Relaxed structures from a DFT study of interstitial C at the coincidence interface of Pnma NiSi(010) with two sheets of graphene

They can include metastable forms and reference structures, such as a clean host or a free molecule. Learned potentials proposed many of the starting structures, and made any amorphous part.

A periodic cell (C84Ni65Si65), relaxed in r2SCAN+rVV10 with the first 58 atoms held:
214
Lattice="5.0979 5.5565 0 -10.1958 11.1131 0 0.3987 -1.5391 21.9629" pbc="T T T"
C 0.135 -0.316 16.065
C -0.919 0.656 16.063
C 1.834 1.535 16.065
C -0.594 2.065 16.065
C 0.781 2.507 16.068
C -3.021 2.595 16.069
C -1.647 3.036 16.068
C 3.533 3.387 16.069
C 1.106 3.917 16.067
C -1.322 4.446 16.077
C 2.48 4.359 16.07
C 0.053 4.889 16.073
C -3.749 4.976 16.093
C -2.375 5.417 16.093
C 2.805 5.77 16.07
C -4.802 5.947 16.101
C 0.378 6.3 16.075
C 1.752 6.742 16.068
C -2.049 6.828 16.102
C -0.675 7.27 16.094
C -4.477 7.357 16.11
C -3.103 7.799 16.105
C -6.905 7.886 16.104
C -5.531 8.328 16.111
C -0.35 8.68 16.095
C -7.959 8.858 16.09
C 1.024 9.122 16.084
C -2.778 9.209 16.11
C -5.206 9.739 16.106
C -1.403 9.651 16.106
C -3.831 10.181 16.111
C -7.634 10.268 16.077
C -6.26 10.71 16.086
C -1.078 11.061 16.106
C -8.687 11.239 16.065
C -3.506 11.59 16.111
C -2.132 12.033 16.112
C -5.935 12.12 16.08
C -4.56 12.562 16.097
C -6.988 13.09 16.068
C -4.235 13.972 16.084
C -5.289 14.943 16.072
Si -0.189 -0.457 19.531
Si -2.741 3.088 19.543
Si 2.358 3.109 19.535
Si -5.304 5.098 19.546
Si -0.199 5.089 19.543
Si -2.754 8.647 19.548
Si -7.851 8.66 19.534
Si -5.306 10.656 19.54
Ni 0.627 1.664 19.604
Ni -1.927 6.532 19.612
Ni 3.173 6.527 19.611
Ni -4.482 7.213 19.619
Ni 0.625 7.204 19.621
Ni -7.029 12.102 19.615
Ni -1.935 12.096 19.614
Ni -4.481 12.772 19.607
Si -3.165 4.693 0.846
Si -5.726 6.563 0.837
Si -3.176 10.253 0.836
Si -5.73 12.134 0.838
Si -0.613 1.012 0.856
Ni -2.298 2.508 0.881
Ni 0.251 3.206 0.887
Si 1.93 4.717 0.856
Si -0.615 6.552 0.852
Ni -7.407 8.076 0.875
Ni -2.302 8.059 0.869
Ni 0.251 8.746 0.875
Ni -4.857 8.754 0.868
Si -8.276 10.278 0.851
Ni -7.405 13.638 0.885
Ni -4.855 14.325 0.875
Si 1.197 1.944 2.547
Si -1.344 3.78 2.537
Ni -4.769 5.282 2.508
Ni 0.338 5.29 2.541
Ni -2.216 5.962 2.518
Ni 2.893 5.98 2.54
Si -3.91 7.459 2.5
Si 1.203 7.473 2.528
Si -1.357 9.338 2.51
Si -6.461 9.366 2.509
Ni -9.861 10.87 2.538
Ni -4.772 10.861 2.504
Ni -7.317 11.549 2.528
Ni -2.226 11.528 2.505
Si -3.91 13.043 2.513
Si -6.452 14.916 2.531
Ni -7.411 8.085 4.148
Ni -4.866 8.743 4.148
Si -3.189 10.235 4.144
Si -0.613 1.014 4.221
Ni -2.298 2.514 4.199
Ni 0.253 3.204 4.22
Si -3.172 4.69 4.178
Si 1.944 4.721 4.217
Si -5.733 6.557 4.159
Si -0.629 6.558 4.188
Ni -2.325 8.051 4.151
Ni 0.238 8.743 4.169
Si -8.268 10.288 4.202
Si -5.712 12.146 4.175
Ni -7.395 13.654 4.206
Ni -4.851 14.333 4.17
Ni -4.788 5.262 5.811
Ni 0.33 5.287 5.837
Ni -2.244 5.962 5.832
Si -3.945 7.461 5.836
Si -1.39 9.315 5.823
Si -6.425 9.377 5.799
Ni -4.762 10.869 5.827
Ni -2.256 11.514 5.766
Ni -7.289 11.572 5.849
Si 1.22 1.959 5.909
Si -1.371 3.784 5.899
Si 3.79 3.788 5.898
Ni 2.881 5.997 5.895
Si 1.21 7.503 5.858
Ni -9.857 10.881 5.878
Si -3.902 13.075 5.853
Si -5.879 6.473 7.411
Ni -7.393 8.14 7.388
Si -3.184 10.198 7.444
Si 1.913 4.706 7.548
Si -0.626 6.581 7.462
Ni -2.376 8.036 7.456
Ni -4.88 8.683 7.546
Ni 0.209 8.772 7.45
Si -8.222 10.278 7.518
Si -5.659 12.137 7.524
Ni -4.795 14.332 7.537
Si -0.643 1.05 7.566
Ni 2.845 2.544 7.57
Ni -2.34 2.602 7.604
Ni 0.247 3.196 7.571
Si -3.239 4.803 7.607
Ni -5.058 5.183 9.025
Ni 0.353 5.331 9.045
Ni 2.843 6.06 9.049
Ni 0.415 -0.233 9.052
Si -1.397 3.975 9.146
Ni -2.12 6.17 9.13
Ni -4.595 10.907 9.099
Ni -7.244 11.516 9.09
Si 1.229 1.857 9.162
Si 3.703 4.029 9.178
Si -4.036 7.253 9.154
Si 1.073 7.469 9.216
Si -6.408 9.47 9.214
Si -3.473 12.988 9.275
Si -1.135 8.526 9.408
Ni -6.305 7.278 9.516
Si -2.23 10.76 9.602
Ni -5.61 13.202 9.601
C 0.175 -0.331 12.683
C 0.499 1.079 12.685
C 1.874 1.522 12.688
C -1.929 1.609 12.69
C -0.554 2.051 12.687
C 2.197 2.932 12.684
C 3.572 3.375 12.682
C -0.23 3.461 12.696
C 1.145 3.903 12.688
C -2.657 3.99 12.723
C -1.282 4.432 12.716
C 3.897 4.784 12.683
C -3.709 4.961 12.744
C 1.469 5.313 12.693
C -0.958 5.841 12.729
C 2.844 5.755 12.684
C 0.417 6.284 12.717
C 0.741 7.694 12.73
C 2.116 8.137 12.713
C -6.54 9.283 12.74
C -5.165 9.724 12.749
C -8.968 9.811 12.697
C -7.593 10.254 12.711
C -4.841 11.134 12.738
C -7.27 11.663 12.697
C -5.894 12.104 12.701
C -3.142 12.986 12.749
C -5.569 13.516 12.684
C -4.193 13.959 12.711
C -3.385 6.37 12.757
C -2.01 6.812 12.751
C -5.811 6.9 12.771
C -4.436 7.342 12.768
C -6.864 7.872 12.757
C -1.686 8.223 12.766
C -0.311 8.665 12.757
C -4.112 8.752 12.767
C -2.738 9.194 12.778
C 0.014 10.075 12.76
C -2.414 10.605 12.777
C -1.037 11.047 12.779
C -3.467 11.578 12.764
Si -0.927 2.23 21.149
Si -3.485 5.942 21.143
Si 1.618 5.941 21.15
Si -6.043 7.803 21.147
Si -0.935 7.794 21.147
Si -3.49 11.512 21.146
Si 1.609 0.406 21.152
Ni -4.371 3.761 21.155
Ni 0.73 3.762 21.156
Ni -1.82 4.417 21.161
Ni 3.285 4.427 21.161
Ni -9.47 9.332 21.157
Ni -4.381 9.327 21.156
Ni -6.927 9.988 21.154
Ni -1.828 9.981 21.156
Si -6.033 13.359 21.151

A slab (C85Ni65Si65), relaxed in r2SCAN+rVV10 with the first 58 atoms held:
215
Lattice="5.0979 5.5565 0 -10.1958 11.1131 0 0 0 31.92" pbc="T T F"
C -0.594 2.065 9.863
C 0.781 2.507 9.867
C -1.647 3.036 9.866
C 1.106 3.917 9.866
C -1.322 4.446 9.875
C 2.48 4.359 9.868
C 0.053 4.889 9.871
C -3.749 4.976 9.891
C -2.375 5.417 9.891
C 2.805 5.77 9.868
C -4.802 5.947 9.9
C 4.179 6.213 9.862
C 0.378 6.3 9.873
C 1.752 6.742 9.866
C -2.049 6.828 9.9
C -0.675 7.27 9.892
C -4.477 7.357 9.908
C -3.103 7.799 9.903
C -6.905 7.886 9.902
C 2.077 8.152 9.867
C -5.531 8.328 9.909
C -0.35 8.68 9.893
C -7.959 8.858 9.888
C 1.024 9.122 9.882
C -2.778 9.209 9.908
C -5.206 9.739 9.904
C -1.403 9.651 9.904
C -3.831 10.181 9.909
C -7.634 10.268 9.876
C -6.26 10.71 9.884
C -1.078 11.061 9.904
C -8.687 11.239 9.863
C -3.506 11.59 9.909
C -2.132 12.033 9.91
C -5.935 12.12 9.878
C -8.362 12.648 9.864
C -4.56 12.562 9.895
C -6.988 13.09 9.866
C -4.235 13.972 9.882
C -6.663 14.5 9.867
C -5.289 14.943 9.87
C -4.963 16.354 9.863
Si -2.741 3.088 13.341
Si 2.358 3.109 13.333
Si -0.199 5.089 13.341
Si -2.754 8.647 13.346
Si -7.851 8.66 13.332
Si -5.306 10.656 13.338
Si -0.206 10.655 13.345
Si -5.287 16.213 13.329
Ni 0.627 1.664 13.402
Ni -1.927 6.532 13.411
Ni 3.173 6.527 13.409
Ni -4.482 7.213 13.417
Ni 0.625 7.204 13.419
Ni -7.029 12.102 13.413
Ni -1.935 12.096 13.412
Ni -4.481 12.772 13.406
C 0.439 1.14 6.504
C -0.615 2.113 6.504
C 2.138 2.992 6.504
C -0.289 3.521 6.505
C 1.085 3.965 6.504
C -2.717 4.05 6.511
C -1.343 4.494 6.509
C 3.838 4.844 6.504
C -3.77 5.023 6.517
C 1.41 5.373 6.505
C 2.784 5.817 6.504
C -1.017 5.902 6.512
C 0.356 6.346 6.509
C -3.445 6.431 6.519
C -2.071 6.875 6.517
C -5.872 6.961 6.522
C 3.11 7.225 6.505
C -4.499 7.404 6.522
C 0.682 7.754 6.511
C -6.926 7.934 6.52
C 2.056 8.198 6.509
C -1.746 8.284 6.519
C -0.372 8.727 6.517
C -4.173 8.813 6.522
C -6.601 9.342 6.517
C -2.799 9.257 6.522
C -5.227 9.786 6.52
C -9.028 9.871 6.509
C -0.046 10.136 6.519
C -7.654 10.315 6.512
C -2.474 10.665 6.522
C -1.1 11.109 6.522
C -4.902 11.194 6.518
C -3.528 11.638 6.52
C -7.329 11.723 6.509
C -5.955 12.167 6.512
C -8.383 12.696 6.505
C -3.202 13.046 6.518
C -5.63 13.576 6.509
C -4.256 14.02 6.512
C -6.684 14.549 6.505
C -4.984 16.401 6.505
Si -0.928 2.232 14.947
Si -3.487 5.947 14.946
Si -6.045 7.803 14.947
Si -0.937 7.798 14.944
Si -3.49 11.514 14.947
Si -6.034 13.361 14.948
Ni 0.731 3.764 14.954
Ni -1.823 4.419 14.962
Ni 3.284 4.427 14.96
Si 1.62 5.944 14.951
Ni -4.38 9.328 14.951
Ni 0.727 9.32 14.95
Ni -6.928 9.988 14.958
Ni -1.832 9.983 14.958
Si -8.586 11.52 14.952
Ni -4.371 14.889 14.952
Ni 0.65 1.663 16.648
Si -2.771 3.153 16.605
Si 2.33 3.177 16.619
Si -0.217 5.015 16.614
Ni -1.903 6.527 16.63
Ni 3.204 6.527 16.646
Ni -4.464 7.216 16.636
Ni 0.646 7.206 16.635
Si -7.877 8.734 16.614
Si -2.782 8.718 16.603
Si -5.327 10.591 16.606
Si -0.233 10.582 16.601
Ni -7 12.099 16.647
Ni -1.911 12.096 16.643
Ni -4.457 12.781 16.639
Si -5.313 16.137 16.619
Si -0.943 2.246 18.299
Ni 0.74 3.752 18.304
Ni -1.822 4.427 18.269
Ni 3.295 4.435 18.305
Si -3.514 5.927 18.269
Si 1.605 5.933 18.288
Si -6.067 7.823 18.288
Si -0.964 7.808 18.273
Ni -4.375 9.323 18.279
Ni 0.726 9.307 18.271
Ni -6.917 10.002 18.289
Ni -1.831 9.993 18.274
Si -8.601 11.508 18.306
Si -3.513 11.508 18.292
Si -6.043 13.373 18.296
Ni -4.359 14.882 18.304
Si -2.773 3.157 19.932
Si -0.238 5.031 19.934
Ni -1.927 6.525 19.916
Ni -4.468 7.21 19.924
Ni 0.636 7.211 19.922
Si -2.793 8.709 19.923
Si -0.236 10.583 19.928
Ni -6.991 12.1 19.95
Ni -1.917 12.106 19.938
Ni 0.652 1.651 19.978
Si 2.351 3.16 19.972
Ni 3.203 6.53 19.954
Si -7.875 8.751 19.978
Si -5.312 10.59 19.962
Ni -4.453 12.782 19.963
Si -5.308 16.13 19.994
Ni -1.855 9.985 21.549
Si -0.987 2.256 21.642
Ni 0.724 3.753 21.568
Ni -1.845 4.433 21.587
Ni 3.271 4.443 21.642
Si -3.535 5.941 21.613
Si 1.605 5.961 21.603
Si -6.029 7.841 21.585
Si -0.974 7.782 21.585
Ni -4.356 9.326 21.633
Ni 0.72 9.291 21.572
Ni -6.895 10.015 21.634
Si -8.565 11.523 21.662
Si -3.516 11.544 21.671
Si -6.002 13.33 21.677
Ni -4.361 14.884 21.678
Si -0.215 5.031 23.209
Ni -1.943 6.501 23.239
Ni 0.617 7.231 23.211
Si -2.719 8.655 23.224
Si -0.353 10.518 23.17
Ni -1.893 12.164 23.171
Ni 0.609 1.667 23.282
Si 2.306 3.137 23.263
Ni 3.138 6.62 23.349
Ni -4.456 7.167 23.341
Si -7.849 8.746 23.348
Ni -6.986 12.108 23.309
Si -5.356 16.215 23.281
Si -2.821 3.255 23.355
Si -5.274 10.553 23.351
Ni -4.425 12.769 23.397
Ni 0.76 3.765 24.769
Ni 3.24 4.49 24.757
Ni 0.476 9.232 24.777
Ni -4.388 14.967 24.815
Si -0.983 2.383 24.939
Ni -1.692 4.586 24.877
Si -3.563 5.728 24.922
Si -6.002 8.017 24.946
Ni -4.062 9.307 24.874
Ni -6.938 10.032 24.918
Si 1.474 5.902 24.971
Si -2.992 11.461 25.123
Si -8.758 11.572 25.083
Si -6.188 13.537 25.077
Si -0.698 7.016 25.19
Ni -0.716 11.374 25.266
Si -1.748 9.282 25.439
Ni -5.13 11.553 25.451
C -7.028 11.919 25.538

A slab (C85Ni65Si65), relaxed in r2SCAN+rVV10 with the first 58 atoms held:
215
Lattice="5.0979 5.5565 0 -10.1958 11.1131 0 0 0 31.92" pbc="T T F"
C -0.594 2.065 9.863
C 0.781 2.507 9.867
C -1.647 3.036 9.866
C 1.106 3.917 9.866
C -1.322 4.446 9.875
C 2.48 4.359 9.868
C 0.053 4.889 9.871
C -3.749 4.976 9.891
C -2.375 5.417 9.891
C 2.805 5.77 9.868
C -4.802 5.947 9.9
C 4.179 6.213 9.862
C 0.378 6.3 9.873
C 1.752 6.742 9.866
C -2.049 6.828 9.9
C -0.675 7.27 9.892
C -4.477 7.357 9.908
C -3.103 7.799 9.903
C -6.905 7.886 9.902
C 2.077 8.152 9.867
C -5.531 8.328 9.909
C -0.35 8.68 9.893
C -7.959 8.858 9.888
C 1.024 9.122 9.882
C -2.778 9.209 9.908
C -5.206 9.739 9.904
C -1.403 9.651 9.904
C -3.831 10.181 9.909
C -7.634 10.268 9.876
C -6.26 10.71 9.884
C -1.078 11.061 9.904
C -8.687 11.239 9.863
C -3.506 11.59 9.909
C -2.132 12.033 9.91
C -5.935 12.12 9.878
C -8.362 12.648 9.864
C -4.56 12.562 9.895
C -6.988 13.09 9.866
C -4.235 13.972 9.882
C -6.663 14.5 9.867
C -5.289 14.943 9.87
C -4.963 16.354 9.863
Si -2.741 3.088 13.341
Si 2.358 3.109 13.333
Si -0.199 5.089 13.341
Si -2.754 8.647 13.346
Si -7.851 8.66 13.332
Si -5.306 10.656 13.338
Si -0.206 10.655 13.345
Si -5.287 16.213 13.329
Ni 0.627 1.664 13.402
Ni -1.927 6.532 13.411
Ni 3.173 6.527 13.409
Ni -4.482 7.213 13.417
Ni 0.625 7.204 13.419
Ni -7.029 12.102 13.413
Ni -1.935 12.096 13.412
Ni -4.481 12.772 13.406
C 0.482 1.088 6.505
C -0.572 2.061 6.505
C 2.181 2.94 6.505
C -0.247 3.47 6.506
C 1.127 3.913 6.505
C -2.674 3.999 6.512
C -1.3 4.442 6.51
C 3.88 4.792 6.505
C -3.728 4.972 6.518
C 1.453 5.322 6.506
C 2.827 5.765 6.505
C -0.975 5.851 6.513
C 0.399 6.295 6.51
C -3.402 6.38 6.521
C -2.028 6.824 6.518
C -5.83 6.909 6.523
C 3.152 7.174 6.506
C -4.456 7.353 6.524
C 0.724 7.703 6.512
C -6.884 7.882 6.522
C 2.098 8.147 6.51
C -1.703 8.232 6.521
C -0.329 8.676 6.518
C -4.131 8.761 6.524
C -2.757 9.205 6.524
C -6.558 9.291 6.519
C -5.184 9.734 6.522
C -8.986 9.82 6.511
C -0.004 10.084 6.52
C -7.612 10.264 6.514
C -2.431 10.614 6.524
C -4.859 11.143 6.519
C -1.057 11.057 6.524
C -3.485 11.587 6.522
C -7.286 11.672 6.511
C -5.913 12.116 6.514
C -8.34 12.645 6.507
C -3.16 12.995 6.519
C -5.587 13.524 6.511
C -4.213 13.968 6.514
C -6.641 14.497 6.507
C -4.942 16.349 6.507
Si -0.929 2.233 14.946
Si -3.486 5.945 14.944
Si -6.043 7.805 14.945
Si -0.935 7.798 14.944
Si -3.492 11.515 14.948
Si -6.032 13.359 14.95
Ni 0.73 3.763 14.957
Ni -1.822 4.418 14.958
Ni 3.283 4.427 14.956
Si 1.618 5.945 14.952
Ni -4.379 9.329 14.956
Ni 0.728 9.319 14.955
Ni -6.929 9.989 14.953
Ni -1.831 9.982 14.954
Si -8.588 11.519 14.951
Ni -4.372 14.889 14.959
Ni 0.647 1.664 16.648
Si -2.767 3.157 16.609
Si 2.327 3.175 16.615
Si -0.22 5.015 16.614
Ni -1.901 6.527 16.629
Ni 3.2 6.53 16.643
Ni -4.459 7.214 16.634
Ni 0.647 7.208 16.641
Si -7.878 8.736 16.612
Si -2.775 8.718 16.603
Si -5.331 10.592 16.605
Si -0.231 10.58 16.601
Ni -7.004 12.099 16.645
Ni -1.908 12.094 16.634
Ni -4.457 12.782 16.646
Si -5.315 16.14 16.621
Si -0.949 2.247 18.301
Ni 0.736 3.754 18.3
Ni -1.818 4.426 18.284
Ni 3.286 4.439 18.298
Si -3.506 5.925 18.268
Si 1.6 5.934 18.291
Si -6.067 7.822 18.278
Si -0.959 7.802 18.281
Ni -4.374 9.32 18.268
Ni 0.731 9.306 18.273
Ni -6.921 10.003 18.291
Ni -1.822 9.989 18.277
Si -8.599 11.514 18.308
Si -3.505 11.499 18.284
Si -6.056 13.374 18.298
Ni -4.364 14.885 18.306
Ni -1.923 6.52 19.93
Ni -4.466 7.209 19.905
Ni 0.639 7.208 19.931
Si -2.787 8.7 19.914
Si -5.318 10.595 19.942
Si -0.222 10.581 19.934
Ni -1.909 12.101 19.932
Ni -4.455 12.783 19.936
Ni 0.648 1.662 19.976
Si -2.779 3.165 19.952
Si 2.341 3.175 19.975
Si -0.231 5.022 19.953
Ni 3.194 6.539 19.962
Si -7.86 8.738 19.971
Ni -6.997 12.105 19.969
Si -5.326 16.151 19.971
Ni -1.847 9.984 21.537
Ni 0.733 3.752 21.603
Ni -1.846 4.436 21.607
Si -3.545 5.948 21.625
Si 1.606 5.968 21.628
Si -6.022 7.815 21.595
Si -0.968 7.785 21.593
Ni -4.364 9.322 21.589
Ni 0.715 9.303 21.604
Ni -6.894 10.012 21.635
Si -3.508 11.525 21.627
Ni -4.378 14.883 21.605
Si -0.97 2.251 21.654
Ni 3.27 4.445 21.651
Si -8.575 11.521 21.662
Si -6.017 13.339 21.666
Si -0.221 5.051 23.229
Ni -1.947 6.523 23.224
Ni 0.613 7.243 23.239
Si -2.766 8.685 23.196
Si -0.373 10.533 23.209
Ni -1.931 12.157 23.195
Ni 0.636 1.647 23.316
Si 2.325 3.135 23.305
Si -2.815 3.236 23.348
Ni -4.501 7.166 23.302
Si -7.886 8.721 23.251
Si -5.225 10.526 23.338
Ni -6.948 12.09 23.345
Ni -4.423 12.753 23.313
Si -5.346 16.168 23.3
Ni 3.161 6.603 23.352
Ni 0.754 3.778 24.783
Ni 3.248 4.498 24.799
Ni 0.55 9.309 24.793
Ni -6.924 9.981 24.803
Ni -4.323 14.906 24.811
Si -0.999 2.421 24.907
Ni -1.735 4.61 24.877
Si -8.613 11.452 24.94
Si 1.489 5.918 24.982
Ni -4.14 9.225 24.965
Si -6.106 13.568 24.994
Si -3.558 5.829 25.052
Si -3.134 11.358 25.057
Si -0.699 6.965 25.212
Si -6.179 7.968 25.157
Ni -0.884 11.316 25.349
Si -1.738 9.203 25.353
Ni -5.262 11.598 25.364
C -4.486 7.32 25.476

A slab (C85Ni65Si65), relaxed in r2SCAN+rVV10 with the first 58 atoms held:
215
Lattice="5.0979 5.5565 0 -10.1958 11.1131 0 0 0 31.92" pbc="T T F"
C -0.594 2.065 9.863
C 0.781 2.507 9.867
C -1.647 3.036 9.866
C 1.106 3.917 9.866
C -1.322 4.446 9.875
C 2.48 4.359 9.868
C 0.053 4.889 9.871
C -3.749 4.976 9.891
C -2.375 5.417 9.891
C 2.805 5.77 9.868
C -4.802 5.947 9.9
C 4.179 6.213 9.862
C 0.378 6.3 9.873
C 1.752 6.742 9.866
C -2.049 6.828 9.9
C -0.675 7.27 9.892
C -4.477 7.357 9.908
C -3.103 7.799 9.903
C -6.905 7.886 9.902
C 2.077 8.152 9.867
C -5.531 8.328 9.909
C -0.35 8.68 9.893
C -7.959 8.858 9.888
C 1.024 9.122 9.882
C -2.778 9.209 9.908
C -5.206 9.739 9.904
C -1.403 9.651 9.904
C -3.831 10.181 9.909
C -7.634 10.268 9.876
C -6.26 10.71 9.884
C -1.078 11.061 9.904
C -8.687 11.239 9.863
C -3.506 11.59 9.909
C -2.132 12.033 9.91
C -5.935 12.12 9.878
C -8.362 12.648 9.864
C -4.56 12.562 9.895
C -6.988 13.09 9.866
C -4.235 13.972 9.882
C -6.663 14.5 9.867
C -5.289 14.943 9.87
C -4.963 16.354 9.863
Si -2.741 3.088 13.341
Si 2.358 3.109 13.333
Si -0.199 5.089 13.341
Si -2.754 8.647 13.346
Si -7.851 8.66 13.332
Si -5.306 10.656 13.338
Si -0.206 10.655 13.345
Si -5.287 16.213 13.329
Ni 0.627 1.664 13.402
Ni -1.927 6.532 13.411
Ni 3.173 6.527 13.409
Ni -4.482 7.213 13.417
Ni 0.625 7.204 13.419
Ni -7.029 12.102 13.413
Ni -1.935 12.096 13.412
Ni -4.481 12.772 13.406
C 0.485 1.096 6.504
C -0.568 2.069 6.504
C 2.184 2.948 6.504
C -0.243 3.478 6.505
C 1.131 3.921 6.504
C -2.671 4.007 6.511
C -1.297 4.451 6.509
C 3.884 4.801 6.504
C -3.724 4.98 6.517
C 1.456 5.33 6.505
C 2.83 5.774 6.504
C -0.971 5.859 6.511
C 0.403 6.303 6.509
C -3.399 6.388 6.519
C -2.025 6.832 6.517
C -5.826 6.917 6.522
C 3.156 7.182 6.504
C -4.452 7.361 6.522
C 0.728 7.711 6.511
C -6.88 7.891 6.52
C -1.7 8.24 6.519
C 2.102 8.155 6.508
C -0.326 8.684 6.517
C -4.127 8.77 6.522
C -2.753 9.213 6.522
C -6.555 9.299 6.518
C -5.181 9.743 6.52
C -8.982 9.828 6.51
C 0 10.093 6.519
C -7.608 10.272 6.513
C -2.428 10.622 6.522
C -1.054 11.066 6.522
C -4.856 11.151 6.518
C -3.482 11.595 6.521
C -7.283 11.68 6.51
C -5.909 12.124 6.513
C -8.337 12.653 6.505
C -3.156 13.003 6.518
C -5.584 13.532 6.51
C -4.21 13.976 6.513
C -6.637 14.505 6.505
C -4.938 16.358 6.505
Si -0.93 2.231 14.946
Si -3.485 5.946 14.945
Si -6.045 7.808 14.944
Si -0.936 7.796 14.945
Si -3.49 11.517 14.949
Si -6.035 13.36 14.95
Ni 0.73 3.762 14.954
Ni -1.823 4.417 14.962
Ni 3.281 4.426 14.965
Si 1.617 5.943 14.951
Ni -4.379 9.33 14.951
Ni 0.727 9.319 14.953
Ni -6.927 9.991 14.958
Ni -1.83 9.983 14.958
Si -8.587 11.52 14.951
Ni -4.371 14.889 14.953
Ni 0.645 1.662 16.645
Si -2.772 3.15 16.605
Si 2.326 3.172 16.619
Si -0.218 5.012 16.613
Ni -1.902 6.526 16.633
Ni 3.198 6.525 16.645
Ni -4.461 7.218 16.631
Ni 0.644 7.204 16.64
Si -7.876 8.74 16.616
Si -2.778 8.715 16.599
Si -5.327 10.595 16.605
Si -0.228 10.585 16.6
Ni -7.003 12.099 16.649
Ni -1.905 12.101 16.638
Ni -4.456 12.785 16.641
Si -5.313 16.139 16.62
Si -0.949 2.239 18.299
Ni 0.735 3.747 18.3
Ni -1.823 4.421 18.27
Ni 3.286 4.433 18.3
Si -3.512 5.927 18.268
Si 1.593 5.928 18.294
Si -6.055 7.832 18.282
Si -0.958 7.802 18.279
Ni -4.366 9.33 18.271
Ni 0.726 9.307 18.272
Ni -6.916 10.01 18.293
Ni -1.825 9.993 18.264
Si -8.601 11.516 18.312
Si -3.502 11.512 18.286
Si -6.048 13.373 18.3
Ni -4.362 14.887 18.304
Si -2.78 3.143 19.929
Ni -1.926 6.514 19.914
Ni -4.458 7.213 19.925
Ni 0.63 7.195 19.944
Si -2.783 8.711 19.917
Si -5.304 10.604 19.949
Si -0.232 10.593 19.922
Ni -1.902 12.116 19.928
Ni -4.444 12.794 19.947
Ni 0.642 1.654 19.984
Si 2.334 3.167 19.974
Si -0.238 5.006 19.952
Ni 3.186 6.521 19.954
Si -7.86 8.756 19.974
Ni -6.993 12.11 19.968
Si -5.317 16.141 19.984
Ni 0.712 3.713 21.605
Ni -1.858 4.416 21.578
Ni 3.276 4.439 21.643
Si 1.605 5.931 21.625
Si -3.517 5.953 21.644
Si -1.005 7.788 21.586
Si -5.992 7.85 21.587
Ni -4.34 9.341 21.615
Ni 0.691 9.298 21.563
Ni -6.884 10.044 21.621
Ni -1.85 9.987 21.554
Si -3.475 11.552 21.635
Ni -4.358 14.904 21.643
Si -0.996 2.208 21.669
Si -8.588 11.528 21.679
Si -6.015 13.364 21.66
Si -2.894 3.171 23.215
Si -0.288 4.985 23.203
Ni 0.567 7.179 23.201
Si -0.356 10.536 23.173
Ni -1.864 12.199 23.176
Ni 0.608 1.631 23.318
Si 2.308 3.142 23.289
Ni -1.935 6.529 23.25
Si -2.736 8.68 23.271
Si -7.817 8.775 23.299
Si -5.244 10.626 23.286
Ni -6.953 12.125 23.34
Ni -4.386 12.823 23.269
Si -5.381 16.17 23.345
Ni 3.111 6.617 23.409
Ni -4.421 7.139 23.394
Ni 0.69 3.663 24.771
Ni 3.166 4.518 24.805
Ni 0.462 9.218 24.777
Ni -4.309 14.884 24.826
Ni -4.131 9.447 24.869
Ni -6.833 10.044 24.856
Si -8.599 11.433 24.927
Si -1.254 2.625 25.029
C -2.675 3.826 25.019
Si 1.278 5.809 25.019
Si -5.97 8.017 24.967
Si -6.155 13.616 25.001
Si -3.424 5.655 25.128
Si -2.983 11.572 25.123
Si -0.746 7.316 25.169
Ni -1.218 5.168 25.341
Ni -0.655 11.399 25.265
Ni -5.146 11.719 25.32
Si -1.796 9.413 25.5
